Relaxed structures from a DFT study of these cases:
- Mg in place of one Ru atom in the top plane of the Ru(10-10) surface
- Mg in place of one Ru atom 0.7 Å below the Ru(10-10) surface
- Mg in place of one Ru atom 3.0 Å below the Ru(10-10) surface
- Mg in place of one Ru atom 4.6 Å below the Ru(10-10) surface

They can include metastable forms, forms that only their symmetry keeps from distorting, and reference structures, such as a clean host or a free molecule. Many lattices were held, and may come from another functional. Learned potentials proposed many of the starting structures, and made any amorphous part.

A slab (1 Mg and 59 Ru atoms), relaxed in rev-vdW-DF2 with the first 18 atoms held:
60
Lattice="8.127 0 0 0 8.5463 0 0 0 23.7" pbc="T T F"
Ru 1.355 1.068 5.5
Ru 4.064 1.068 5.5
Ru 6.772 1.068 5.5
Ru 1.355 5.341 5.5
Ru 4.064 5.341 5.5
Ru 6.772 5.341 5.5
Ru 0 3.205 6.282
Ru 2.709 3.205 6.282
Ru 5.418 3.205 6.282
Ru 0 7.478 6.282
Ru 2.709 7.478 6.282
Ru 5.418 7.478 6.282
Ru 0 1.068 7.846
Ru 2.709 1.068 7.846
Ru 5.418 1.068 7.846
Ru 0 5.341 7.846
Ru 2.709 5.341 7.846
Ru 5.418 5.341 7.846
Ru 1.354 3.205 8.597
Ru 4.063 3.205 8.594
Ru 6.773 3.205 8.594
Ru 1.354 7.478 8.597
Ru 4.062 7.478 8.594
Ru 6.774 7.478 8.594
Ru 1.354 1.061 10.182
Ru 4.063 1.071 10.179
Ru 6.773 1.071 10.178
Ru 1.354 5.349 10.183
Ru 4.063 5.339 10.179
Ru 6.772 5.339 10.178
Ru 5.418 3.205 10.95
Ru -0.001 3.205 10.952
Ru 2.709 3.205 10.952
Ru 2.72 7.478 10.966
Ru 5.418 7.478 10.956
Ru 8.116 7.478 10.966
Ru 2.719 1.066 12.538
Ru 5.419 1.07 12.544
Ru 8.12 1.066 12.538
Ru 2.719 5.344 12.538
Ru 5.419 5.34 12.544
Ru 8.119 5.344 12.538
Ru 1.355 3.205 13.288
Ru 4.063 3.205 13.303
Ru 6.774 3.205 13.304
Ru 1.356 7.478 13.302
Ru 4.079 7.478 13.292
Ru 6.759 7.478 13.293
Ru 4.085 1.076 14.848
Ru 6.753 1.075 14.849
Ru 4.085 5.335 14.848
Ru 6.753 5.335 14.849
Ru 1.355 1.093 14.858
Ru 1.355 5.316 14.858
Ru 2.702 3.206 15.549
Ru 5.419 3.205 15.54
Ru 0.072 7.478 15.531
Ru 2.64 7.478 15.531
Ru 0.008 3.205 15.55
Mg 5.419 7.478 16.048

A slab (1 Mg and 59 Ru atoms), relaxed in rev-vdW-DF2 with the first 18 atoms held:
60
Lattice="8.127 0 0 0 8.5463 0 0 0 23.7" pbc="T T F"
Ru 1.355 1.068 5.5
Ru 4.064 1.068 5.5
Ru 6.772 1.068 5.5
Ru 1.355 5.341 5.5
Ru 4.064 5.341 5.5
Ru 6.772 5.341 5.5
Ru 0 3.205 6.282
Ru 2.709 3.205 6.282
Ru 5.418 3.205 6.282
Ru 0 7.478 6.282
Ru 2.709 7.478 6.282
Ru 5.418 7.478 6.282
Ru 0 1.068 7.846
Ru 2.709 1.068 7.846
Ru 5.418 1.068 7.846
Ru 0 5.341 7.846
Ru 2.709 5.341 7.846
Ru 5.418 5.341 7.846
Ru 1.355 3.204 8.593
Ru 4.063 3.204 8.599
Ru 6.772 3.204 8.6
Ru 1.355 7.478 8.594
Ru 4.064 7.479 8.599
Ru 6.772 7.479 8.599
Ru 1.355 1.068 10.179
Ru 4.052 1.069 10.198
Ru 6.783 1.069 10.198
Ru 1.355 5.341 10.18
Ru 4.059 5.342 10.183
Ru 6.777 5.342 10.183
Ru 5.418 3.203 10.943
Ru 5.418 7.48 10.943
Ru 0.007 3.204 10.952
Ru 2.703 3.204 10.952
Ru 0.007 7.479 10.952
Ru 2.703 7.479 10.952
Ru 0.004 1.068 12.537
Ru 2.707 1.068 12.537
Ru 5.419 1.069 12.538
Ru 0.003 5.342 12.536
Ru 2.708 5.342 12.537
Ru 5.419 5.342 12.517
Ru 1.356 3.205 13.347
Ru 4.057 3.211 13.298
Ru 6.781 3.211 13.297
Ru 1.356 7.478 13.347
Ru 4.057 7.473 13.298
Ru 6.781 7.473 13.297
Ru 1.356 5.341 14.848
Ru 4.088 1.069 14.858
Ru 6.75 1.069 14.857
Ru 4.101 5.342 14.85
Ru 6.737 5.342 14.85
Mg 1.355 1.069 15.269
Ru 2.778 3.301 15.546
Ru 8.06 3.301 15.546
Ru 2.777 7.383 15.546
Ru 8.06 7.382 15.546
Ru 5.419 3.186 15.55
Ru 5.419 7.497 15.551

A slab (1 Mg and 59 Ru atoms), relaxed in rev-vdW-DF2 with the first 18 atoms held:
60
Lattice="8.127 0 0 0 8.5463 0 0 0 23.7" pbc="T T F"
Ru 1.355 1.068 5.5
Ru 4.064 1.068 5.5
Ru 6.772 1.068 5.5
Ru 1.355 5.341 5.5
Ru 4.064 5.341 5.5
Ru 6.772 5.341 5.5
Ru 0 3.205 6.282
Ru 2.709 3.205 6.282
Ru 5.418 3.205 6.282
Ru 0 7.478 6.282
Ru 2.709 7.478 6.282
Ru 5.418 7.478 6.282
Ru 0 1.068 7.846
Ru 2.709 1.068 7.846
Ru 5.418 1.068 7.846
Ru 0 5.341 7.846
Ru 2.709 5.341 7.846
Ru 5.418 5.341 7.846
Ru 1.357 3.203 8.593
Ru 4.063 3.207 8.599
Ru 6.77 3.203 8.593
Ru 1.357 7.479 8.593
Ru 4.064 7.476 8.599
Ru 6.77 7.48 8.592
Ru 1.375 1.068 10.162
Ru 4.064 1.069 10.189
Ru 6.752 1.068 10.162
Ru 1.366 5.341 10.175
Ru 4.064 5.341 10.183
Ru 6.762 5.341 10.175
Ru 0.001 3.248 10.937
Ru 0.001 7.435 10.937
Ru 2.703 3.207 10.963
Ru 5.425 3.207 10.963
Ru 2.703 7.476 10.963
Ru 5.425 7.476 10.963
Mg 0.001 1.068 12.527
Ru 2.748 1.069 12.549
Ru 5.381 1.068 12.549
Ru 0.001 5.341 12.539
Ru 2.713 5.342 12.537
Ru 5.416 5.342 12.537
Ru 1.361 3.242 13.325
Ru 4.064 3.207 13.317
Ru 6.768 3.242 13.325
Ru 1.361 7.442 13.325
Ru 6.768 7.442 13.325
Ru 4.064 7.476 13.317
Ru 1.353 1.069 14.914
Ru 4.065 1.069 14.865
Ru 6.777 1.069 14.914
Ru 1.369 5.342 14.872
Ru 4.065 5.342 14.872
Ru 6.761 5.342 14.872
Ru 0.001 3.231 15.542
Ru 0.001 7.453 15.542
Ru 2.704 3.199 15.562
Ru 5.425 3.199 15.562
Ru 2.704 7.485 15.562
Ru 5.425 7.484 15.562

A slab (1 Mg and 59 Ru atoms), relaxed in rev-vdW-DF2 with the first 18 atoms held:
60
Lattice="8.127 0 0 0 8.5463 0 0 0 23.7" pbc="T T F"
Ru 1.355 1.068 5.5
Ru 4.064 1.068 5.5
Ru 6.772 1.068 5.5
Ru 1.355 5.341 5.5
Ru 4.064 5.341 5.5
Ru 6.772 5.341 5.5
Ru 0 3.205 6.282
Ru 2.709 3.205 6.282
Ru 5.418 3.205 6.282
Ru 0 7.478 6.282
Ru 2.709 7.478 6.282
Ru 5.418 7.478 6.282
Ru 0 1.068 7.846
Ru 2.709 1.068 7.846
Ru 5.418 1.068 7.846
Ru 0 5.341 7.846
Ru 2.709 5.341 7.846
Ru 5.418 5.341 7.846
Ru 1.354 3.205 8.58
Ru 4.063 3.205 8.598
Ru 6.773 3.205 8.58
Ru 1.358 7.478 8.562
Ru 4.063 7.478 8.603
Ru 6.769 7.478 8.562
Ru 1.366 1.118 10.176
Ru 4.064 1.075 10.185
Ru 6.762 1.118 10.176
Ru 1.365 5.292 10.176
Ru 4.063 5.335 10.185
Ru 6.762 5.292 10.176
Ru 0 3.205 10.964
Ru 2.717 3.205 10.971
Ru 5.41 3.205 10.971
Mg 0 7.478 10.952
Ru 2.752 7.478 10.952
Ru 5.375 7.478 10.952
Ru 2.7 1.072 12.544
Ru 5.426 1.072 12.544
Ru 2.701 5.338 12.544
Ru 5.427 5.338 12.544
Ru 0 1.11 12.565
Ru 0 5.301 12.565
Ru 1.367 3.206 13.333
Ru 4.064 3.206 13.315
Ru 6.759 3.205 13.333
Ru 1.371 7.479 13.341
Ru 4.063 7.478 13.308
Ru 6.756 7.479 13.341
Ru 1.356 1.072 14.878
Ru 4.064 1.078 14.872
Ru 6.771 1.072 14.878
Ru 1.356 5.339 14.877
Ru 4.064 5.333 14.872
Ru 6.771 5.339 14.877
Ru 2.703 7.479 15.541
Ru 5.424 7.478 15.541
Ru 0 3.206 15.563
Ru 2.712 3.205 15.57
Ru 5.415 3.206 15.57
Ru 0 7.479 15.557
